Relaxed structures from a DFT study of Cl substituting for Si at the coincidence interface of B20 CoSi(001) with O-terminated α-quartz SiO2(0001)

They can include metastable forms and reference structures, such as a clean host or a free molecule. Learned potentials proposed many of the starting structures, and made any amorphous part.

A slab (Co81O84Si116, net moment 23.3 μB), relaxed in r2SCAN with the first 53 atoms held:
281
Lattice="8.7644 0 0 -4.3822 17.5288 0 0 0 35.24" pbc="T T F"
Si 1.779 1.91 15.223
Si 1.935 6.838 15.227
Si 5.923 9.866 15.174
Si 1.665 12.05 15.224
Si -2.712 14.77 15.237
Si 5.79 0.029 15.268
Si 5.902 5.007 15.296
O 5.599 11.293 15.894
O 2.257 5.487 15.989
O 2.32 0.68 16.086
O -2.026 13.551 16.119
O 5.605 1.396 16.151
O 0.958 2.953 16.174
O -3.425 15.816 16.23
O 1.158 16.252 16.186
O 5.63 6.295 16.271
O 6.083 8.739 16.335
O 1.351 13.187 16.349
O 1.503 8 16.36
O 1.635 10.843 16.373
O 6.093 3.86 16.478
Si -2.283 12.115 17.011
Si 5.41 2.585 17.376
Si 5.689 7.503 17.513
Co 2.191 9.478 17.699
Si 1.246 11.928 17.727
Si 1.324 3.064 17.773
Si 1.353 16.142 17.834
Si -3.097 16.15 17.826
Co 2.169 0.791 17.932
Co 6.529 5.221 17.875
Co 2.159 5.287 17.875
Si 1.224 7.343 17.906
Co -2.199 9.685 18.043
Co 2.145 14.01 18.05
Co 6.538 0.801 18.093
Co -2.212 14.024 18.121
Si -0.047 0.686 18.599
Si -0.047 5.081 18.567
Si -0.059 9.455 18.641
Si 4.325 13.792 18.649
Co 3.506 2.916 18.703
Si 4.292 5.077 18.677
Si 4.324 9.534 18.676
Co -0.844 11.763 18.687
Si 4.316 0.619 18.761
Co 7.871 2.94 18.836
Co -0.959 7.318 18.767
Co 3.523 7.393 18.766
Si -0.055 13.936 18.759
Co 3.342 11.687 18.855
Co -0.933 16.084 18.909
Co 3.48 16.097 18.883
O 3.844 3.487 6.537
O -0.758 5.767 6.502
O 3.687 8.126 6.61
O -0.451 11.111 6.556
O -0.422 16.075 6.574
O 7.138 1.264 6.73
O 3.516 12.85 6.783
O 6.395 2.262 7.751
O 1.088 4.447 7.752
O 1.148 9.532 7.789
O 1.083 14.441 7.923
O 2.404 15.055 7.934
O 2.388 5.026 8.035
Si -0.183 5.531 7.992
Si 3.531 3.782 8.1
Si 3.53 8.797 8.071
O 2.455 10.096 8.08
Si -0.075 10.657 8.057
Si 3.465 13.757 8.114
Si -0.101 15.622 8.086
Si 7.648 1.361 8.267
O 4.852 14.471 8.534
O 0.298 1.998 8.614
O 4.865 9.467 8.675
O 0.429 6.812 8.754
O -1.314 9.949 8.804
O -1.335 14.915 8.844
O 2.893 2.531 8.913
O 4.759 4.416 8.933
O 7.415 4.906 8.923
O 0.466 11.816 9.04
O 0.447 16.805 9.043
O 3.002 7.639 9.073
O 7.36 0.178 9.312
O 2.983 12.823 9.345
Si 6.142 9.564 9.648
Si -2.714 14.598 9.604
Si 1.507 2.2 9.671
Si 6.116 4.525 9.795
Si 1.613 7.199 9.77
Si 1.656 12.227 10.036
Si 1.662 17.11 10.048
O 6.433 8.152 10.386
O -2.514 13.223 10.434
O 1.64 0.842 10.514
O 6.43 3.106 10.525
O 1.101 8.46 10.644
O 1.17 3.411 10.686
O -3.09 15.756 10.664
O 1.897 5.976 10.786
O 5.811 10.655 10.803
O 2.12 15.774 10.826
O 5.869 5.64 10.948
O 2.115 10.937 10.896
O 5.528 0.69 11.112
O 1.067 13.342 11.061
Si -2.836 12.089 11.518
Si -2.984 17.124 11.494
Si 1.473 4.676 11.626
Si 6.087 7.114 11.56
Si 1.507 9.649 11.632
Si 5.979 2.113 11.722
Si 1.544 14.667 11.844
O 4.735 7.595 12.313
O 4.554 12.428 12.311
O 0.131 10.047 12.375
O 4.409 17.279 12.365
O 4.733 2.748 12.515
O 0.104 4.938 12.453
O -1.692 17.082 12.463
O 2.694 4.415 12.646
O -1.655 12.007 12.641
O 0.273 15.273 12.62
O 7.238 1.893 12.72
O -1.482 7.051 12.666
O 2.622 9.185 12.697
O 2.72 14.288 12.892
Si 8.181 0.795 13.448
Si 3.841 8.401 13.371
Si -0.637 11.011 13.387
Si -0.649 16.326 13.415
Si 3.78 3.596 13.49
Si -0.537 6.008 13.468
Si 3.833 13.282 13.467
O 0.699 1.521 14.087
O 0.284 17.456 14.11
O 0.655 6.791 14.222
O 4.75 9.492 14.162
O 0.442 11.906 14.204
O 4.721 4.652 14.303
O 4.941 14.137 14.267
O -1.427 10.051 14.434
O 3.052 2.634 14.54
O 3.241 7.38 14.456
O 3.068 12.245 14.478
O -1.494 15.452 14.475
O 7.267 0.054 14.585
O 7.304 5.21 14.551
Co 1.255 2.047 20.014
Si 6.477 4.248 20.012
Si 2.147 4.278 20.02
Co 5.618 6.391 20.042
Si 2.133 8.645 20.032
Co 1.221 10.753 19.992
Co 5.625 2.055 20.084
Co 1.253 6.407 20.059
Si 6.478 8.622 20.068
Co 5.618 10.799 20.117
Si -2.292 12.978 20.086
Si 2.108 13.035 20.113
Co -3.165 15.17 20.134
Si -2.281 17.421 20.114
Si 2.135 17.416 20.124
Co 1.237 15.181 20.168
Si -0.918 10.819 20.844
Si 3.473 2.079 20.881
Si 7.883 2.07 20.901
Si -0.895 6.435 20.863
Si 3.488 6.447 20.881
Si 3.482 10.818 20.913
Si 3.486 15.211 20.947
Co 0.021 4.194 20.971
Co 4.375 4.196 20.956
Co -0.001 8.581 20.972
Co 4.39 8.578 20.987
Co -0.004 12.93 21.016
Co 4.365 12.956 21.028
Si -0.91 15.214 20.971
Co 4.377 17.349 21.027
Co 0.015 17.356 21.03
Co 2.16 0.762 22.25
Co 2.175 5.123 22.226
Co 6.566 5.112 22.195
Co -2.198 9.52 22.237
Co 2.173 9.511 22.223
Co 6.576 0.764 22.265
Si 1.315 2.889 22.294
Si 5.675 2.891 22.298
Si 1.302 7.246 22.283
Si 5.685 7.242 22.291
Si 1.302 11.628 22.301
Si 5.681 11.638 22.325
Co -2.209 13.859 22.251
Co 2.195 13.879 22.269
Si -3.081 16.025 22.349
Si 1.297 16.034 22.356
Si 4.282 0.72 23.131
Si -0.071 5.08 23.101
Si 4.313 5.074 23.103
Co -0.951 7.312 23.142
Co 3.442 7.301 23.144
Si -0.083 9.445 23.114
Si 4.308 9.448 23.125
Si -0.082 13.845 23.14
Si -0.069 0.694 23.155
Co 3.447 2.947 23.167
Co 7.796 2.947 23.164
Co -0.957 11.697 23.205
Co 3.42 11.699 23.172
Si 4.32 13.844 23.169
Co -0.951 16.071 23.192
Co 3.417 16.088 23.209
Co 1.237 2.023 24.443
Co 5.645 2.012 24.435
Co 1.238 6.378 24.434
Co 5.622 6.376 24.439
Co 1.255 10.739 24.404
Co 5.64 10.746 24.445
Co 1.271 15.114 24.447
Si 2.129 4.254 24.5
Si 6.514 4.253 24.541
Si 2.142 8.602 24.48
Si 6.529 8.621 24.534
Co -3.137 15.156 24.488
Si -2.272 17.397 24.52
Si -2.244 13.009 24.572
Si 2.143 12.961 24.581
Si 2.119 17.373 24.611
Si 3.492 2.093 25.34
Si 7.876 2.073 25.338
Si -0.891 6.454 25.308
Si 3.505 6.465 25.325
Co 0.013 8.583 25.319
Co 4.388 8.593 25.34
Co -0.007 12.975 25.324
Co -0.063 17.451 25.305
Co -0.008 4.233 25.36
Co 4.382 4.22 25.373
Si -0.791 10.842 25.445
Si 3.51 10.851 25.369
Co 4.397 12.983 25.377
Si -0.841 15.232 25.361
Si 3.483 15.22 25.396
Co 4.361 17.348 25.386
Co 2.161 0.721 26.629
Co 2.153 5.174 26.605
Co 6.54 5.172 26.636
Co 2.173 9.495 26.575
Co -2.189 9.562 26.619
Co 6.55 0.845 26.671
Si 1.276 2.787 26.685
Co -2.201 13.899 26.67
Co 2.197 13.879 26.679
Co 1.253 16.126 26.757
Si 1.257 7.3 26.87
Si 5.646 7.319 26.92
Si 5.721 11.685 26.892
Si -3.113 16.046 26.924
Si 5.659 2.978 26.972
Co 1.081 11.621 26.961
Co -0.929 7.38 27.436
Si 4.318 0.792 27.478
Co 3.397 3.026 27.505
Co 7.94 2.98 27.53
Si -0.08 5.226 27.544
Si 4.314 5.179 27.517
Co 3.462 7.383 27.47
Si -0.046 9.49 27.538
Si 4.354 9.527 27.525
Co 3.481 11.699 27.477
Si -0.02 13.878 27.485
Co -0.905 16.125 27.504
Si -0.049 0.705 27.551
Si 4.372 13.859 27.568
Co 3.46 16.051 27.551
Si 1.565 3.935 28.734
Si 2.152 10.356 28.768
Si 1.73 15.043 28.75

A slab (ClCo81O84Si115, net moment 17.8 μB), relaxed in r2SCAN with the first 53 atoms held:
281
Lattice="8.7644 0 0 -4.3822 17.5288 0 0 0 35.24" pbc="T T F"
Si 1.779 1.91 15.223
Si 1.935 6.838 15.227
Si 5.923 9.866 15.174
Si 1.665 12.05 15.224
Si -2.712 14.77 15.237
Si 5.79 0.029 15.268
Si 5.902 5.007 15.296
O 5.599 11.293 15.894
O 2.257 5.487 15.989
O 2.32 0.68 16.086
O -2.026 13.551 16.119
O 5.605 1.396 16.151
O 0.958 2.953 16.174
O -3.425 15.816 16.23
O 1.158 16.252 16.186
O 5.63 6.295 16.271
O 6.083 8.739 16.335
O 1.351 13.187 16.349
O 1.503 8 16.36
O 1.635 10.843 16.373
O 6.093 3.86 16.478
Si -2.283 12.115 17.011
Si 5.41 2.585 17.376
Si 5.689 7.503 17.513
Co 2.191 9.478 17.699
Si 1.246 11.928 17.727
Si 1.324 3.064 17.773
Si 1.353 16.142 17.834
Si -3.097 16.15 17.826
Co 2.169 0.791 17.932
Co 6.529 5.221 17.875
Co 2.159 5.287 17.875
Si 1.224 7.343 17.906
Co -2.199 9.685 18.043
Co 2.145 14.01 18.05
Co 6.538 0.801 18.093
Co -2.212 14.024 18.121
Si -0.047 0.686 18.599
Si -0.047 5.081 18.567
Si -0.059 9.455 18.641
Si 4.325 13.792 18.649
Co 3.506 2.916 18.703
Si 4.292 5.077 18.677
Si 4.324 9.534 18.676
Co -0.844 11.763 18.687
Si 4.316 0.619 18.761
Co 7.871 2.94 18.836
Co -0.959 7.318 18.767
Co 3.523 7.393 18.766
Si -0.055 13.936 18.759
Co 3.342 11.687 18.855
Co -0.933 16.084 18.909
Co 3.48 16.097 18.883
O 3.847 3.491 6.536
O -0.76 5.776 6.504
O 3.694 8.126 6.608
O -0.442 11.12 6.555
O -0.408 16.076 6.569
O 7.139 1.268 6.73
O 3.516 12.847 6.779
O 1.091 4.453 7.74
O 6.397 2.265 7.752
O 1.154 9.534 7.782
O 1.087 14.437 7.928
O 2.409 15.05 7.931
O 2.389 5.027 8.042
Si -0.181 5.533 7.991
Si 3.533 3.784 8.1
Si 3.535 8.798 8.068
O 2.46 10.096 8.081
Si -0.069 10.658 8.054
Si 3.469 13.752 8.111
Si -0.095 15.621 8.082
Si 7.65 1.363 8.266
O 4.858 14.463 8.526
O 0.301 1.998 8.613
O 4.87 9.467 8.672
O 0.433 6.81 8.76
O -1.31 9.947 8.796
O -1.331 14.914 8.837
O 2.895 2.531 8.91
O 4.76 4.418 8.935
O 7.416 4.906 8.919
O 0.47 11.812 9.043
O 0.45 16.806 9.039
O 3.006 7.64 9.07
O 7.362 0.18 9.311
O 2.986 12.824 9.346
Si 6.147 9.569 9.645
Si -2.711 14.604 9.598
Si 1.508 2.209 9.671
Si 6.118 4.528 9.794
Si 1.617 7.205 9.771
Si 1.659 12.23 10.037
Si 1.663 17.113 10.046
O 6.438 8.161 10.391
O -2.51 13.242 10.447
O 1.64 0.864 10.532
O 6.433 3.111 10.527
O 1.104 8.472 10.634
O -3.092 15.777 10.639
O 1.17 3.433 10.669
O 1.904 5.993 10.799
O 5.818 10.668 10.791
O 2.12 15.777 10.827
O 5.873 5.646 10.944
O 2.12 10.944 10.904
O 5.527 0.694 11.107
O 1.067 13.346 11.058
Si -2.834 12.096 11.518
Si -2.983 17.13 11.492
Si 1.475 4.685 11.625
Si 6.088 7.119 11.56
Si 1.508 9.653 11.632
Si 5.981 2.115 11.721
Si 1.546 14.668 11.844
O 4.735 7.598 12.311
O 4.555 12.426 12.312
O 0.13 10.048 12.373
O 4.412 17.275 12.367
O 4.736 2.749 12.517
O 0.105 4.941 12.451
O -1.69 17.074 12.458
O 2.694 4.412 12.644
O -1.654 12.008 12.642
O 0.277 15.271 12.625
O 7.24 1.89 12.717
O -1.483 7.053 12.669
O 2.62 9.183 12.698
O 2.723 14.287 12.889
Si 8.182 0.792 13.448
Si 3.84 8.401 13.371
Si -0.637 11.011 13.387
Si -0.648 16.325 13.415
Si 3.781 3.595 13.49
Si -0.537 6.01 13.468
Si 3.834 13.281 13.467
O 0.699 1.52 14.087
O 0.284 17.456 14.11
O 0.655 6.792 14.223
O 4.75 9.492 14.162
O 0.442 11.905 14.204
O 4.72 4.652 14.303
O 4.942 14.137 14.266
O -1.427 10.051 14.434
O 3.053 2.633 14.539
O 3.242 7.378 14.456
O 3.068 12.245 14.478
O -1.494 15.453 14.476
O 7.267 0.054 14.585
O 7.303 5.21 14.55
Co 1.252 2.032 20.024
Si 6.476 4.247 20.007
Si 2.145 4.279 20.017
Co 1.257 6.412 20.05
Co 5.619 6.394 20.03
Si 2.135 8.65 20.029
Co 1.222 10.75 19.996
Co 5.621 2.048 20.086
Si 6.48 8.627 20.065
Co 5.625 10.807 20.12
Si -2.286 12.991 20.099
Si 2.109 13.035 20.117
Co -3.166 15.181 20.122
Si -2.279 17.413 20.116
Si 2.131 17.413 20.126
Co 1.239 15.189 20.171
Si 3.477 2.074 20.884
Si 7.875 2.07 20.901
Co 4.372 4.194 20.945
Si -0.89 6.436 20.854
Si 3.488 6.446 20.871
Si -0.91 10.833 20.863
Si 3.486 10.826 20.916
Si 3.49 15.205 20.948
Co 0.023 4.188 20.962
Co 0.006 8.588 20.973
Co 4.383 8.582 20.976
Co 0.01 12.944 21.006
Co 4.361 12.95 21.039
Si -0.914 15.202 20.97
Co 0.009 17.349 21.045
Co 4.378 17.356 21.034
Co 2.181 5.117 22.221
Co 6.563 5.113 22.176
Co -2.199 9.502 22.224
Co 2.173 9.523 22.22
Co 2.166 0.759 22.253
Co 6.571 0.76 22.27
Si 1.31 2.885 22.301
Si 5.665 2.888 22.288
Si 1.307 7.248 22.265
Si 5.691 7.247 22.266
Si 1.287 11.63 22.329
Si 5.707 11.648 22.332
Co -2.209 13.877 22.277
Co 2.193 13.881 22.282
Si -3.091 16.019 22.343
Si 1.299 16.03 22.374
Co 7.792 2.95 23.146
Si -0.07 5.086 23.075
Si 4.309 5.069 23.086
Co -0.941 7.314 23.116
Co 3.443 7.302 23.121
Si -0.081 9.466 23.118
Si 4.317 9.451 23.112
Si -0.068 13.836 23.145
Si -0.074 0.695 23.167
Si 4.273 0.689 23.176
Co 3.44 2.923 23.17
Co -0.925 11.678 23.199
Co 3.414 11.705 23.194
Si 4.326 13.833 23.174
Co -0.972 16.104 23.191
Co 3.428 16.077 23.207
Co 5.605 2.009 24.414
Co 1.252 6.375 24.404
Co 5.625 6.382 24.401
Co 5.63 10.754 24.442
Co 1.237 2.022 24.453
Si 2.127 4.24 24.495
Si 6.503 4.261 24.502
Si 2.148 8.586 24.46
Si 6.529 8.619 24.489
Co 1.288 10.715 24.461
Co 1.303 15.13 24.475
Co -3.147 15.154 24.494
Si -2.229 12.995 24.573
Si 2.149 12.964 24.642
Si -2.289 17.385 24.623
Si 2.105 17.388 24.604
Si -0.915 15.149 25.206
Si 3.469 2.075 25.345
Si 7.876 2.119 25.3
Co -0.008 4.244 25.308
Co 4.374 4.221 25.32
Si 3.51 6.442 25.299
Si -0.876 6.456 25.28
Co 0.023 8.567 25.308
Co 4.391 8.561 25.313
Co -0.012 13.018 25.349
Si 3.507 10.804 25.36
Si -0.774 10.865 25.448
Co 4.412 12.946 25.39
Si 3.526 15.119 25.413
Co 4.304 17.396 25.372
Co -0.034 17.353 25.465
Co 6.49 1.01 26.645
Co 2.154 5.169 26.578
Co 6.535 5.197 26.581
Co 2.22 9.381 26.595
Co -2.191 9.52 26.562
Co 2.134 0.809 26.712
Co -2.193 13.93 26.764
Co 2.195 16.279 26.787
Si 1.251 3 26.91
Si 1.265 7.257 26.88
Si 5.653 7.297 26.881
Si 5.762 11.634 26.902
Co 2.151 13.712 26.863
Si 5.624 3.087 26.988
Co 1.095 11.428 27.027
Co 0.213 15.153 27.102
Co -3.912 16.046 27.333
Si -0.115 0.877 27.448
Co -0.921 7.356 27.426
Si -1.63 16.298 27.376
Si 4.366 0.905 27.506
Co 3.43 3.024 27.465
Co 7.841 3.062 27.453
Si -0.081 5.176 27.479
Si 4.284 5.163 27.5
Co 3.482 7.338 27.461
Si -0.114 9.482 27.478
Si 4.422 9.464 27.5
Co 3.554 11.616 27.473
Si -0.286 13.034 27.633
Si 4.45 13.672 27.626
Si 2.26 10.348 28.637
Si 2.879 15.226 28.608
Cl 1.908 9.679 30.535
